Relaxed crystal structures

SnCl2F2 (Cmce), relaxed in r2SCAN:
{"group": "Cmce", "cell": {"a": 14.394, "b": 5.753, "c": 5.753}, "sites": [["Sn", "4a", 0, 0, 0], ["Cl", "8d", 0.1588, 0, 0], ["F", "8f", 0, 0.3053, 0.1947]]}

SnClF3 (P4/nmm), relaxed in r2SCAN+rVV10:
{"group": "P4/nmm", "origin": 2, "cell": {"a": 4.1, "c": 10.763}, "sites": [["Sn", "2c", 0.25, 0.25, 0.1794], ["Cl", "2c", 0.25, 0.25, 0.3916], ["F", "2c", 0.25, 0.25, 0.0041], ["F", "4f", 0.75, 0.25, 0.1757]]}

Sn2ClF7 (P4mm), relaxed in r2SCAN+rVV10:
{"group": "P4mm", "cell": {"a": 4.091, "c": 9.397}, "sites": [["Sn", "1a", 0, 0, 0.6542], ["Cl", "1a", 0, 0, 0.8959], ["F", "1a", 0, 0, 0.4523], ["F", "2c", 0.5, 0, 0.6467], ["Sn", "1b", 0.5, 0.5, 0.246], ["F", "1b", 0.5, 0.5, 0.4459], ["F", "1b", 0.5, 0.5, 0.0465], ["F", "2c", 0.5, 0, 0.2401]]}

Sn2ClF7 (P-4m2), relaxed in r2SCAN+rVV10:
{"group": "P-4m2", "cell": {"a": 8.177, "c": 9.967}, "sites": [["Sn", "4j", 0.251, 0, 0.1957], ["Sn", "4k", 0.2501, 0.5, 0.1896], ["Cl", "4j", 0.2729, 0, 0.4226], ["F", "4k", 0.2413, 0.5, 0.378], ["F", "4j", 0.2441, 0, 0.0063], ["F", "4k", 0.2564, 0.5, 0.0003], ["F", "2e", 0, 0, 0.2013], ["F", "2g", 0, 0.5, 0.8232], ["F", "2g", 0, 0.5, 0.1871], ["F", "2f", 0.5, 0.5, 0.2014], ["F", "8l", 0.2471, 0.2517, 0.1918]]}

Sn16ICl8F55 (P4mm), relaxed in r2SCAN+rVV10:
{"group": "P4mm", "cell": {"a": 11.573, "c": 10.156}, "sites": [["Sn", "1a", 0, 0, 0.293], ["Sn", "1b", 0.5, 0.5, 0.2783], ["Sn", "2c", 0.5, 0, 0.284], ["Sn", "4d", 0.2504, 0.2504, 0.2863], ["I", "1a", 0, 0, 0.0373], ["F", "1b", 0.5, 0.5, 0.0934], ["F", "2c", 0.5, 0, 0.0989], ["F", "4d", 0.2454, 0.2454, 0.1013], ["F", "1a", 0, 0, 0.4786], ["F", "1b", 0.5, 0.5, 0.4633], ["F", "2c", 0.5, 0, 0.4691], ["F", "4d", 0.2541, 0.2541, 0.4715], ["F", "4d", 0.1271, 0.1271, 0.2956], ["F", "4d", 0.375, 0.375, 0.2729], ["F", "8g", 0.375, 0.1246, 0.2802], ["Sn", "4e", 0.252, 0, 0.6695], ["Sn", "4f", 0.2506, 0.5, 0.6612], ["Cl", "4e", 0.2807, 0, 0.8909], ["Cl", "4f", 0.2491, 0.5, 0.8856], ["F", "4e", 0.2429, 0, 0.4838], ["F", "4f", 0.2522, 0.5, 0.4743], ["F", "4d", 0.1238, 0.1238, 0.6788], ["F", "4d", 0.3767, 0.3767, 0.6565], ["F", "8g", 0.3743, 0.1271, 0.6509]]}

Sn16ICl8F55 (Pm), relaxed in r2SCAN+rVV10:
{"group": "Pm", "cell": {"a": 11.575, "b": 11.574, "c": 10.022, "beta": 90.01}, "sites": [["Sn", "1a", 0, 0, 0.299], ["Sn", "1a", 0.5001, 0, 0.2965], ["Sn", "1b", -0.0005, 0.5, 0.2979], ["Sn", "1b", 0.5006, 0.5, 0.2958], ["Sn", "2c", 0.2502, 0.2498, 0.2993], ["Sn", "2c", 0.7498, 0.25, 0.298], ["Cl", "1a", 0.0019, 0, 0.0732], ["F", "1a", 0.4983, 0, 0.1091], ["F", "1b", 0.9965, 0.5, 0.1105], ["F", "1b", 0.5035, 0.5, 0.1084], ["F", "2c", 0.2475, 0.2446, 0.1118], ["F", "2c", 0.7525, 0.2492, 0.1105], ["F", "1a", -0.0007, 0, 0.4867], ["F", "1a", 0.5008, 0, 0.484], ["F", "1b", 0.0007, 0.5, 0.4853], ["F", "1b", 0.4994, 0.5, 0.4831], ["F", "2c", 0.2519, 0.2525, 0.4867], ["F", "2c", 0.7482, 0.2509, 0.4856], ["F", "2c", 0.1257, 0.1261, 0.3017], ["F", "2c", 0.3754, 0.1252, 0.2936], ["F", "2c", 0.625, 0.1248, 0.2904], ["F", "2c", 0.8739, 0.1256, 0.2987], ["F", "2c", 0.1258, 0.376, 0.2904], ["F", "2c", 0.3742, 0.3759, 0.2873], ["F", "2c", 0.6249, 0.3746, 0.2905], ["F", "2c", 0.8751, 0.3748, 0.2939], ["Sn", "1a", 0.2508, 0, 0.6832], ["Sn", "1a", 0.7492, 0, 0.6818], ["Sn", "1b", 0.2503, 0.5, 0.683], ["Sn", "1b", 0.7497, 0.5, 0.681], ["Sn", "2c", -0.0005, 0.2505, 0.682], ["Sn", "2c", 0.5004, 0.2498, 0.68], ["Cl", "1a", 0.2625, 0, 0.9096], ["Cl", "1a", 0.7393, 0, 0.9085], ["I", "1b", 0.2505, 0.5, 0.9436], ["Cl", "1b", 0.7516, 0.5, 0.9081], ["Cl", "2c", -0.0035, 0.2597, 0.9088], ["Cl", "2c", 0.502, 0.2465, 0.9075], ["F", "1a", 0.2476, 0, 0.4942], ["F", "1a", 0.7518, 0, 0.4927], ["F", "1b", 0.251, 0.5, 0.4935], ["F", "1b", 0.7482, 0.5, 0.4915], ["F", "2c", -0.0003, 0.2474, 0.493], ["F", "2c", 0.5007, 0.2507, 0.4905], ["F", "2c", 0.1243, 0.1243, 0.6821], ["F", "2c", 0.375, 0.1255, 0.6713], ["F", "2c", 0.6254, 0.1255, 0.6707], ["F", "2c", 0.8754, 0.1242, 0.6799], ["F", "2c", 0.1246, 0.3737, 0.6708], ["F", "2c", 0.377, 0.3746, 0.673], ["F", "2c", 0.6245, 0.3755, 0.6751], ["F", "2c", 0.8739, 0.3748, 0.671]]}
